Relaxed structures from a DFT study of the asymmetric 81° grain boundary (5 -2 2)/(-9 5 -6) in L10 TiAl

They can include metastable forms and reference structures, such as a clean host or a free molecule. Learned potentials proposed many of the starting structures, and made any amorphous part.

A form of the boundary (125 Al and 125 Ti atoms), relaxed in r2SCAN:
250
Lattice="9.8293 0 -0.0013 -3.254 12.9148 0.0051 -4.8756 -0.2134 32.1304" pbc="T T T"
Ti 2.456 0.002 0.004
Al 3.239 2.72 0.311
Al 8.157 2.724 0.301
Ti -0.832 5.423 0.536
Ti 4.084 5.426 0.536
Al 0.035 8.103 0.723
Al 4.947 8.108 0.715
Ti 0.869 10.808 0.956
Ti 5.785 10.811 0.962
Al -0.018 0.633 1.274
Al 4.894 0.643 1.272
Ti 0.763 3.344 1.588
Ti 5.682 3.353 1.582
Al 1.625 6.016 1.796
Al 6.55 6.019 1.794
Ti -2.419 8.707 1.952
Ti 2.492 8.709 1.966
Al -1.622 11.463 2.21
Al 3.307 11.455 2.213
Ti 7.339 1.286 2.548
Ti 2.401 1.274 2.599
Al 3.231 3.934 2.89
Al 8.15 3.958 2.878
Ti 4.082 6.602 3.038
Ti -0.821 6.63 3.058
Al 0.038 9.329 3.207
Al 4.94 9.324 3.195
Ti 0.805 12.072 3.448
Ti 5.727 12.081 3.492
Al -0.061 1.905 3.869
Al 4.858 1.901 3.852
Ti 0.795 4.571 4.163
Ti 5.703 4.588 4.154
Al 6.558 7.236 4.292
Al 1.629 7.261 4.279
Ti -2.41 9.95 4.364
Ti 2.499 9.994 4.405
Al -1.683 12.724 4.827
Al 3.307 12.739 4.751
Ti 7.272 2.525 5.215
Ti 2.337 2.448 5.335
Al 3.269 5.142 5.461
Al -1.687 5.191 5.485
Ti 4.048 7.799 5.472
Ti -0.813 7.902 5.539
Al 4.952 10.533 5.607
Al 0.001 10.556 5.673
Ti 4.113 0.304 5.922
Ti -0.913 0.481 6.078
Al -0.076 3.125 6.516
Al 4.951 3.128 6.59
Ti 0.803 5.91 6.646
Ti 5.711 5.846 6.729
Al 6.575 8.497 6.651
Al 1.673 8.593 6.684
Al 2.557 11.219 6.724
Ti -2.494 11.102 6.784
Ti 1.038 0.871 7.907
Ti 2.317 3.922 7.907
Ti 4.182 9.079 7.89
Ti 6.351 0.986 8.042
Ti 7.434 3.756 8.03
Al -1.63 6.508 8.027
Al 3.219 6.541 8.01
Al 4.876 11.722 8.032
Al 3.508 1.633 8.079
Ti -0.702 9.129 8.067
Al -0.037 11.82 8.078
Ti -3.191 8.526 9.332
Ti 2.478 11.092 9.262
Al -2.391 11.173 9.318
Ti 0.803 5.764 9.392
Al 5.729 5.858 9.443
Al 1.683 8.485 9.358
Al -0.028 3.093 9.507
Ti 5.024 3.182 9.548
Ti -0.852 0.404 9.965
Al 4.235 0.33 10.138
Al 4.95 10.491 10.372
Al -0.813 7.826 10.53
Ti 4.066 7.89 10.489
Ti 0.051 10.479 10.496
Ti 2.409 2.507 10.626
Al 3.233 5.145 10.555
Ti -1.686 5.164 10.644
Al 7.349 2.465 10.765
Al -1.582 12.705 11.251
Ti 3.369 12.677 11.284
Ti -2.417 9.917 11.666
Al 2.515 9.9 11.67
Al -3.272 7.213 11.769
Ti 1.614 7.198 11.81
Al 0.781 4.503 11.894
Ti 5.678 4.55 11.921
Ti -0.03 1.859 12.169
Al 4.895 1.858 12.203
Al -4.032 12.021 12.546
Ti 0.896 12.006 12.603
Al 0.048 9.259 12.905
Ti 4.966 9.259 12.872
Ti -0.833 6.566 13.035
Al 4.087 6.578 13.004
Al -1.681 3.894 13.181
Ti 3.205 3.9 13.164
Al 2.45 1.209 13.456
Ti 7.371 1.192 13.498
Ti -1.562 11.372 13.85
Al 3.355 11.375 13.849
Al -2.402 8.642 14.131
Ti 2.518 8.647 14.125
Al 1.636 5.947 14.271
Ti -3.289 5.965 14.265
Ti 0.769 3.271 14.474
Al 5.695 3.266 14.471
Al 0.009 0.549 14.767
Ti 4.912 0.554 14.781
Ti -4.014 10.733 15.102
Al 0.894 10.727 15.132
Ti 0.058 8.006 15.362
Al 4.976 8.016 15.364
Al -0.829 5.324 15.522
Ti 4.09 5.333 15.513
Ti -1.677 2.625 15.74
Al 3.249 2.63 15.732
Al -2.44 -0.101 16.065
Ti 2.475 -0.101 16.065
Al -1.553 10.082 16.398
Ti 3.373 10.088 16.389
Ti -2.394 7.38 16.617
Al 2.524 7.389 16.608
Al -3.28 4.697 16.766
Ti 1.638 4.707 16.768
Al 0.801 1.986 16.998
Ti 5.709 1.98 17.027
Ti -3.217 12.159 17.349
Al 1.687 12.164 17.363
Al -3.999 9.447 17.659
Ti 0.927 9.442 17.655
Ti 4.984 6.748 17.864
Al 0.06 6.766 17.859
Ti -0.823 4.066 18.004
Al 4.097 4.071 17.999
Al -1.66 1.338 18.281
Ti 3.257 1.341 18.28
Ti -5.676 11.521 18.632
Al -0.755 11.504 18.674
Al 3.377 8.819 18.948
Ti -1.51 8.813 18.966
Al -2.391 6.134 19.126
Ti 2.529 6.147 19.095
Al 1.648 3.454 19.224
Ti -3.271 3.454 19.257
Ti 0.8 0.707 19.526
Al 5.728 0.692 19.583
Al -3.199 10.855 19.927
Ti 1.725 10.854 19.96
Ti -3.983 8.163 20.209
Al 0.914 8.21 20.236
Ti 0.081 5.514 20.32
Al 4.968 5.5 20.361
Al -0.82 2.813 20.46
Ti 4.113 2.795 20.464
Ti -1.674 0.036 20.846
Al 3.277 0.008 20.879
Al -5.654 10.248 21.365
Ti 3.382 7.549 21.485
Ti -0.714 10.205 21.504
Ti 1.645 2.234 21.634
Ti -2.371 4.823 21.641
Al 2.508 4.887 21.6
Al -1.538 7.568 21.574
Al -3.255 2.222 21.758
Al -2.539 12.383 21.991
Ti 2.547 12.309 22.164
Ti -3.329 9.531 22.582
Al 1.724 9.62 22.623
Al -4.034 6.855 22.687
Ti 0.892 6.949 22.738
Al 4.086 1.54 22.811
Al 0.012 4.228 22.772
Ti 4.886 4.187 22.798
Ti -0.782 1.621 22.868
Al 1.733 0.893 24.052
Al -3.18 0.991 24.097
Ti 2.398 3.584 24.063
Al -1.524 6.172 24.119
Al 3.325 6.205 24.103
Ti -5.739 8.957 24.099
Al -1.812 11.08 24.05
Ti -4.656 11.727 24.088
Ti -2.486 3.634 24.239
Ti -0.621 8.791 24.223
Ti 0.657 11.842 24.223
Ti 4.189 1.611 25.346
Al -0.862 1.494 25.406
Al 0.023 4.12 25.446
Ti -4.015 6.867 25.401
Al -4.88 4.216 25.479
Ti 0.892 6.803 25.484
Al -3.255 9.585 25.54
Al 1.772 9.588 25.613
Ti 2.608 12.232 26.051
Ti -2.418 12.409 26.207
Al -3.257 2.179 26.523
Al 1.694 2.157 26.456
Ti 2.508 4.811 26.591
Al 3.383 7.522 26.645
Ti -2.353 4.914 26.657
Al -1.574 7.571 26.668
Ti -0.641 10.265 26.795
Ti -5.577 10.188 26.915
Al 3.378 -0.011 27.303
Al -1.612 -0.026 27.379
Ti -0.803 2.719 27.725
Ti 4.105 2.763 27.766
Al -4.863 5.477 27.838
Al 0.066 5.452 27.851
Ti -4.007 8.125 27.976
Ti 0.9 8.141 27.967
Al -3.163 10.812 28.278
Al 1.757 10.808 28.261
Ti -4.032 0.632 28.638
Ti 0.89 0.641 28.682
Al -3.245 3.389 28.935
Al 1.657 3.384 28.922
Ti -2.387 6.111 29.092
Ti 2.517 6.083 29.072
Al -1.535 8.779 29.24
Al -6.455 8.755 29.251
Ti -0.706 11.439 29.531
Ti -5.644 11.427 29.582
Al 3.317 1.25 29.919
Al -1.612 1.258 29.917
Ti -0.796 4.004 30.164
Ti 4.114 4.006 30.178
Al -4.854 6.694 30.336
Al 0.07 6.697 30.333
Ti -3.986 9.36 30.548
Ti 0.933 9.369 30.542
Al -3.199 12.07 30.858
Al 1.713 12.08 30.856
Ti -4.09 1.902 31.168
Ti 0.826 1.905 31.174
Al -3.252 4.605 31.414
Al 1.66 4.61 31.407
Ti -2.389 7.287 31.594
Ti 2.527 7.29 31.594
Al -6.462 9.989 31.829
Al -1.544 9.993 31.819
Ti 2.493 -0.203 32.121

A form of the boundary (130 Al and 130 Ti atoms), relaxed in r2SCAN:
260
Lattice="9.8293 0 -0.001 -3.254 12.9148 0.0017 -2.4363 -0.8313 33.4114" pbc="T T T"
Ti -1.627 6.457 0
Ti 3.288 6.457 0
Al -0.84 9.171 0.315
Al 4.072 9.181 0.291
Ti -0.002 11.872 0.534
Ti 4.914 11.886 0.53
Al 4.114 1.653 0.719
Al 9.031 1.651 0.721
Ti 0.036 4.353 0.962
Ti 4.958 4.36 0.964
Al 0.808 7.094 1.274
Al 5.734 7.092 1.278
Ti 1.595 9.802 1.587
Ti 6.518 9.801 1.568
Al -2.454 12.474 1.792
Al 2.466 12.473 1.788
Ti 6.574 2.247 1.959
Ti 1.656 2.255 1.968
Al 2.479 4.991 2.228
Al 7.378 5.014 2.208
Ti 3.255 7.729 2.542
Ti -1.677 7.737 2.609
Al -0.851 10.396 2.895
Al 4.068 10.412 2.861
Ti 3.262 0.157 3.024
Ti 8.179 0.178 3.039
Al -0.791 2.865 3.213
Al 4.111 2.864 3.209
Ti -0.026 5.6 3.456
Ti 4.904 5.627 3.505
Al 0.777 8.348 3.855
Al 5.695 8.363 3.862
Ti 6.533 11.03 4.132
Ti 1.606 11.031 4.155
Al 0.799 0.788 4.276
Al 5.727 0.784 4.284
Ti 1.667 3.507 4.424
Ti 6.604 3.515 4.362
Al 2.481 6.27 4.77
Al 7.323 6.29 4.839
Ti 3.204 8.965 5.189
Ti -1.743 8.936 5.368
Ti 3.207 1.281 5.525
Ti 8.186 1.429 5.534
Al -0.809 11.595 5.49
Al 4.085 11.633 5.468
Al 4.117 4.078 5.615
Al -0.826 4.082 5.686
Ti 0.032 6.762 5.93
Ti 4.848 6.973 6.105
Al 5.666 9.586 6.484
Al 5.744 2.063 6.642
Al 0.913 9.581 6.559
Ti -3.221 12.295 6.646
Al 0.845 2.06 6.703
Al 1.693 4.734 6.734
Ti 1.703 12.316 6.686
Ti 6.5 4.664 6.781
Ti 3.319 2.647 7.908
Ti 6.784 7.356 7.949
Al 7.396 0.02 8.021
Al 4.023 5.284 8.023
Ti 2.228 7.453 8.032
Al -0.577 8.117 8.047
Ti 3.368 10.171 8.019
Ti 2.452 0.015 8.1
Ti 8.262 2.673 8.065
Al -0.892 5.365 8.079
Al -1.889 10.295 8.073
Ti 5.771 2.039 9.324
Ti 1.631 4.698 9.274
Al 6.579 4.709 9.314
Al 0.851 2.046 9.357
Ti -3.3 12.237 9.427
Al 1.634 12.317 9.444
Al 5.661 9.546 9.565
Ti 0.896 9.69 9.563
Ti 4.871 6.873 9.964
Al 0.109 6.817 10.129
Al 4.102 4.058 10.376
Al 8.171 1.379 10.537
Ti 3.235 1.471 10.521
Ti -0.802 4.03 10.488
Ti 4.036 11.631 10.64
Ti -1.718 8.944 10.683
Al -0.827 11.627 10.665
Al 3.229 8.927 10.771
Al -2.447 6.244 11.256
Ti 2.506 6.242 11.287
Al 1.662 3.462 11.669
Ti 6.559 3.457 11.661
Ti 0.783 0.748 11.809
Al 5.712 0.755 11.781
Al -3.311 10.961 11.914
Ti 1.621 10.984 11.969
Al 0.789 8.326 12.208
Ti 5.698 8.308 12.191
Al 4.942 5.571 12.549
Ti 0.034 5.567 12.591
Al -0.803 2.809 12.901
Ti 4.119 2.814 12.886
Al 3.253 0.12 13.024
Ti 8.162 0.111 13.035
Ti -0.877 10.359 13.186
Al 4.068 10.357 13.199
Al -1.653 7.67 13.467
Ti 3.265 7.667 13.497
Al 2.5 4.929 13.849
Ti 7.412 4.92 13.845
Ti 1.669 2.193 14.119
Al 6.583 2.189 14.128
Al -2.452 12.408 14.288
Ti 2.456 12.422 14.288
Ti -3.317 9.732 14.493
Al 1.605 9.728 14.492
Ti 0.813 7.017 14.78
Al 5.736 7.012 14.776
Al 0.043 4.279 15.122
Ti 4.964 4.28 15.102
Ti -0.787 1.554 15.364
Al 4.127 1.562 15.372
Ti 0.003 11.781 15.54
Al 4.917 11.784 15.541
Al -0.844 9.089 15.754
Ti 4.07 9.086 15.761
Ti -1.624 6.366 16.068
Al 3.29 6.367 16.066
Ti 2.518 3.631 16.385
Al 7.422 3.637 16.379
Al 1.673 0.93 16.617
Ti 6.589 0.925 16.616
Ti -2.453 11.162 16.795
Al 2.462 11.157 16.795
Al -3.287 8.45 17.032
Ti 1.617 8.456 17.026
Al 0.846 5.72 17.346
Ti 5.76 5.721 17.344
Ti 0.066 3.001 17.65
Al 4.979 2.998 17.658
Al -0.782 0.303 17.871
Ti 4.132 0.306 17.871
Al 0.009 10.525 18.039
Ti 4.923 10.533 18.047
Ti -0.828 7.807 18.309
Al 4.092 7.808 18.29
Al -1.601 5.075 18.635
Ti 3.322 5.07 18.631
Al 2.53 2.359 18.919
Ti 7.453 2.356 18.918
Ti 1.679 -0.335 19.123
Al 6.588 -0.32 19.123
Al -2.447 9.898 19.283
Ti 2.467 9.894 19.292
Ti -3.276 7.167 19.566
Al 1.636 7.158 19.562
Ti 0.871 4.42 19.914
Al 5.789 4.417 19.945
Al 0.068 1.73 20.212
Ti 5.012 1.728 20.225
Ti -4.026 11.976 20.376
Al 0.882 11.967 20.388
Ti 0.016 9.273 20.525
Al 4.938 9.278 20.51
Ti 4.102 6.52 20.82
Al -0.807 6.516 20.862
Ti -1.562 3.779 21.22
Al 3.346 3.761 21.204
Ti 2.514 1.103 21.442
Al 7.447 1.126 21.497
Al -1.576 11.332 21.63
Ti 3.353 11.339 21.602
Al 2.473 8.625 21.742
Ti -2.423 8.63 21.75
Ti 1.63 5.845 22.125
Al 6.583 5.843 22.156
Al 0.906 3.16 22.64
Al 4.962 0.46 22.747
Ti 5.853 3.143 22.728
Ti 0.1 0.456 22.771
Ti 4.938 8.057 22.924
Ti 0.901 10.616 22.89
Al -4.036 10.708 22.875
Al 0.033 8.029 23.035
Al 4.027 5.27 23.283
Ti -0.736 5.214 23.447
Ti 3.239 2.397 23.849
Al -1.526 2.541 23.846
Al 2.501 -0.23 23.967
Ti 7.436 -0.15 23.985
Al -2.443 7.378 24.098
Ti 2.504 7.389 24.137
Ti -1.635 10.048 24.088
Al 3.285 10.041 24.055
Al 6.024 1.792 25.338
Al 5.028 6.722 25.332
Ti -4.127 9.414 25.346
Ti 1.684 12.072 25.312
Ti 0.768 1.916 25.392
Al 4.713 3.97 25.364
Ti 1.907 4.634 25.38
Al 0.112 6.803 25.388
Al -3.26 12.067 25.391
Ti -2.649 4.731 25.463
Ti 0.816 9.44 25.504
Ti -2.364 7.423 26.631
Ti 2.432 -0.229 26.725
Al 2.443 7.353 26.677
Al 3.29 10.027 26.708
Ti 7.356 -0.208 26.766
Al -1.608 10.024 26.77
Al -1.53 2.501 26.927
Al 3.223 2.506 26.852
Ti -0.712 5.114 27.306
Ti 4.104 5.325 27.481
Al 4.961 8.005 27.725
Al 0.018 8.009 27.796
Al 0.05 0.454 27.943
Al 4.944 0.492 27.922
Ti -4.05 10.658 27.877
Ti 0.928 10.806 27.886
Ti 5.879 3.151 28.043
Ti 0.931 3.122 28.223
Al -3.188 5.797 28.572
Al 1.654 5.817 28.641
Ti -2.469 8.572 29.05
Ti 2.469 8.58 28.988
Al -1.592 11.303 29.127
Al 3.336 11.299 29.136
Ti -2.398 1.057 29.28
Ti 2.53 1.056 29.256
Al -1.559 3.724 29.549
Al 3.358 3.739 29.556
Ti -0.768 6.46 29.907
Ti 4.162 6.487 29.955
Al 0.025 9.223 30.202
Al 4.926 9.222 30.198
Ti -4.044 11.909 30.373
Ti 0.873 11.93 30.387
Al 4.986 1.691 30.516
Al 0.067 1.675 30.551
Ti 5.813 4.35 30.802
Ti 0.88 4.358 30.869
Al -3.243 7.073 31.203
Al 1.657 7.096 31.183
Ti 2.479 9.832 31.443
Ti -2.438 9.841 31.452
Al 1.669 -0.386 31.624
Al 6.589 -0.387 31.619
Ti -2.383 2.286 31.843
Ti 2.541 2.285 31.824
Al -1.598 4.995 32.133
Al 3.328 4.993 32.138
Ti -0.822 7.727 32.447
Ti 4.099 7.734 32.449
Al -4.896 10.436 32.691
Al 0.021 10.434 32.692
Ti -0.779 0.201 32.882
Ti 4.138 0.215 32.877
Al 0.063 2.906 33.12
Al 4.976 2.916 33.096

A form of the boundary (125 Al and 125 Ti atoms), relaxed in r2SCAN:
250
Lattice="9.8293 0 -0.0067 -3.254 12.9148 0.0012 -4.695 -0.3727 32.1348" pbc="T T T"
Ti -0.803 12.91 0.014
Al 3.244 2.716 0.306
Al 8.16 2.722 0.301
Ti -0.834 5.419 0.542
Ti 4.086 5.425 0.528
Al 0.031 8.102 0.728
Al 4.948 8.112 0.714
Ti 0.865 10.807 0.968
Ti 5.787 10.818 0.959
Al -0.023 0.631 1.281
Al 4.895 0.642 1.267
Ti 0.767 3.341 1.587
Ti 5.692 3.358 1.567
Al 1.63 6.018 1.79
Al 6.549 6.022 1.788
Ti -2.425 8.706 1.957
Ti 2.492 8.712 1.967
Al -1.626 11.456 2.22
Al 3.308 11.463 2.205
Ti 2.401 1.267 2.593
Ti 7.328 1.279 2.559
Al 3.239 3.945 2.866
Al 8.147 3.951 2.878
Ti 4.095 6.622 3.032
Ti -0.825 6.629 3.056
Al 0.027 9.325 3.216
Al 4.952 9.334 3.201
Ti 0.818 12.07 3.457
Ti 5.723 12.082 3.499
Al 4.858 1.908 3.831
Al -0.08 1.894 3.882
Ti 0.793 4.575 4.138
Ti 5.701 4.591 4.145
Al 6.56 7.245 4.298
Al 1.632 7.252 4.273
Ti -2.412 9.955 4.394
Ti 2.503 9.989 4.394
Al -1.708 12.711 4.761
Al 3.257 12.746 4.768
Ti 2.331 2.495 5.239
Ti 7.257 2.521 5.227
Al 3.284 5.148 5.445
Al -1.683 5.187 5.474
Ti 4.057 7.819 5.485
Ti -0.829 7.871 5.54
Al 4.973 10.533 5.649
Al -0.002 10.564 5.673
Ti 4.005 0.353 5.902
Ti -1.009 0.444 6.133
Al -0.09 3.139 6.479
Al 4.949 3.129 6.59
Ti 0.835 5.873 6.625
Ti 5.73 5.854 6.729
Al 1.691 8.519 6.67
Al 6.612 8.525 6.668
Ti 2.518 11.14 6.752
Ti -2.476 11.179 6.845
Al 1.224 0.995 7.646
Ti 2.369 3.85 7.859
Ti 4.252 8.976 7.941
Ti 6.336 0.893 8.002
Ti 7.456 3.722 8.03
Al -1.573 6.475 8.022
Al 3.246 6.46 8.002
Ti -0.623 9.155 8.059
Al 4.847 11.652 8.069
Al 0.075 11.815 8.086
Al 3.612 1.588 8.153
Ti 2.532 10.972 9.236
Ti 0.848 5.666 9.372
Al 5.789 5.792 9.438
Ti -3.111 8.444 9.352
Al 1.74 8.372 9.363
Al -2.287 11.057 9.358
Al 0.032 3.043 9.487
Ti 5.079 3.116 9.576
Ti -0.628 0.349 9.833
Al 4.331 0.247 10.184
Al 5.057 10.403 10.375
Al -0.728 7.751 10.514
Ti 4.132 7.799 10.503
Ti 0.141 10.407 10.513
Ti 2.454 2.408 10.64
Ti -1.628 5.095 10.636
Al 3.282 5.061 10.551
Al 7.439 2.345 10.7
Ti 3.476 12.588 11.248
Al -1.48 12.6 11.304
Ti -2.314 9.816 11.686
Al 2.606 9.816 11.669
Al -3.198 7.129 11.772
Ti 1.688 7.115 11.816
Al 0.841 4.422 11.886
Ti 5.747 4.469 11.911
Ti 0.046 1.756 12.13
Al 4.984 1.768 12.214
Al -3.935 11.941 12.521
Ti 1.001 11.911 12.639
Al 0.14 9.177 12.92
Ti 5.055 9.178 12.873
Ti -0.759 6.488 13.033
Al 4.162 6.495 13.008
Al -1.603 3.799 13.163
Ti 3.28 3.817 13.155
Al 2.534 1.12 13.462
Ti 7.449 1.099 13.483
Al 3.45 11.292 13.844
Ti -1.476 11.282 13.864
Al -2.318 8.552 14.144
Ti 2.607 8.57 14.131
Ti -3.209 5.875 14.258
Al 1.714 5.863 14.27
Ti 0.845 3.183 14.463
Al 5.773 3.181 14.469
Al 0.09 0.464 14.751
Ti 5 0.466 14.799
Ti -3.931 10.645 15.101
Al 0.982 10.639 15.151
Ti 0.145 7.918 15.371
Al 5.059 7.928 15.368
Al -0.752 5.234 15.517
Ti 4.171 5.248 15.51
Ti -1.603 2.534 15.733
Al 3.326 2.549 15.725
Ti 2.556 -0.188 16.066
Al 7.471 -0.188 16.059
Al -1.467 9.99 16.407
Ti 3.461 10.006 16.398
Ti -2.312 7.291 16.622
Al 2.61 7.305 16.615
Al -3.2 4.611 16.763
Ti 1.714 4.622 16.76
Al 0.877 1.901 16.981
Ti 5.79 1.895 17.031
Ti -3.141 12.073 17.333
Al 1.769 12.075 17.381
Al -3.915 9.359 17.663
Ti 1.013 9.356 17.669
Al 0.145 6.676 17.862
Ti 5.068 6.665 17.874
Ti -0.749 3.97 18
Al 4.176 3.987 17.987
Al -1.591 1.247 18.288
Ti 3.334 1.258 18.268
Ti -5.59 11.44 18.648
Al -0.675 11.42 18.67
Ti -1.422 8.723 18.976
Al 3.461 8.741 18.968
Al -2.304 6.045 19.124
Ti 2.617 6.051 19.099
Al 1.719 3.363 19.211
Ti -3.196 3.361 19.259
Ti 0.857 0.629 19.493
Al 5.794 0.599 19.611
Al -3.125 10.771 19.917
Ti 1.812 10.784 20.002
Ti -3.889 8.071 20.221
Al 1.018 8.118 20.246
Ti 0.171 5.425 20.315
Ti 4.173 2.724 20.445
Al 5.057 5.41 20.36
Al -0.748 2.723 20.462
Al 3.339 -0.06 20.828
Ti -1.618 -0.048 20.883
Al -5.581 10.195 21.431
Ti 3.487 7.445 21.495
Ti -0.596 10.132 21.491
Ti 1.717 2.132 21.619
Ti -2.274 4.74 21.629
Al 2.586 4.789 21.617
Al -1.423 7.479 21.581
Al -3.198 2.136 21.757
Al -2.472 12.292 21.948
Ti 2.486 12.191 22.299
Ti -3.221 9.423 22.556
Al 1.826 9.497 22.645
Al -3.93 6.747 22.694
Al 4.146 1.482 22.773
Ti 4.97 4.095 22.779
Al 0.119 4.168 22.768
Ti 1.01 6.874 22.759
Ti -0.673 1.568 22.895
Al 1.784 0.725 24.046
Al -1.753 10.952 23.979
Al -2.988 0.888 24.063
Ti 2.481 3.385 24.073
Al -1.387 6.079 24.129
Al 3.432 6.065 24.109
Ti -5.598 8.818 24.101
Ti -4.478 11.647 24.13
Ti -2.393 3.564 24.191
Ti -0.51 8.69 24.272
Al 0.634 11.545 24.486
Ti 4.334 1.361 25.286
Ti -0.659 1.4 25.379
Ti -3.871 6.686 25.403
Al -4.753 4.015 25.464
Al 0.168 4.021 25.461
Ti 1.023 6.667 25.507
Al -3.09 9.41 25.541
Al 1.949 9.4 25.653
Ti 2.868 12.095 25.998
Ti -2.147 12.187 26.229
Al -3.114 2.006 26.482
Al 1.861 1.975 26.458
Ti -2.198 4.721 26.646
Ti 2.688 4.668 26.591
Al -1.426 7.391 26.687
Al 3.541 7.353 26.658
Ti -5.398 10.018 26.905
Ti -0.473 10.045 26.892
Al -1.399 -0.207 27.364
Al 3.566 -0.171 27.371
Ti -0.645 2.551 27.738
Ti 4.27 2.585 27.738
Al -4.701 5.295 27.833
Al 0.227 5.287 27.859
Ti -3.843 7.948 27.987
Ti 1.066 7.964 27.994
Al 1.939 10.645 28.249
Al -2.999 10.631 28.301
Ti -3.864 0.458 28.633
Ti 1.041 0.469 28.674
Al -3.094 3.205 28.93
Al 1.832 3.215 28.915
Ti -2.237 5.917 29.1
Ti 2.684 5.911 29.076
Al -6.289 8.589 29.254
Al -1.381 8.595 29.265
Ti -0.542 11.273 29.539
Ti -5.47 11.261 29.573
Al -1.45 1.077 29.927
Al 3.485 1.083 29.912
Ti -0.633 3.828 30.165
Ti 4.283 3.834 30.175
Al -4.691 6.518 30.343
Al 0.229 6.521 30.341
Ti 1.091 9.198 30.545
Ti -3.834 9.182 30.564
Al -3.036 11.897 30.865
Al 1.882 11.909 30.85
Ti -3.929 1.721 31.173
Ti 0.993 1.732 31.164
Al -3.09 4.427 31.417
Al 1.827 4.437 31.404
Ti -2.227 7.115 31.604
Ti 2.692 7.12 31.59
Al -6.301 9.817 31.83
Al -1.385 9.823 31.825
Ti 2.662 -0.371 32.118
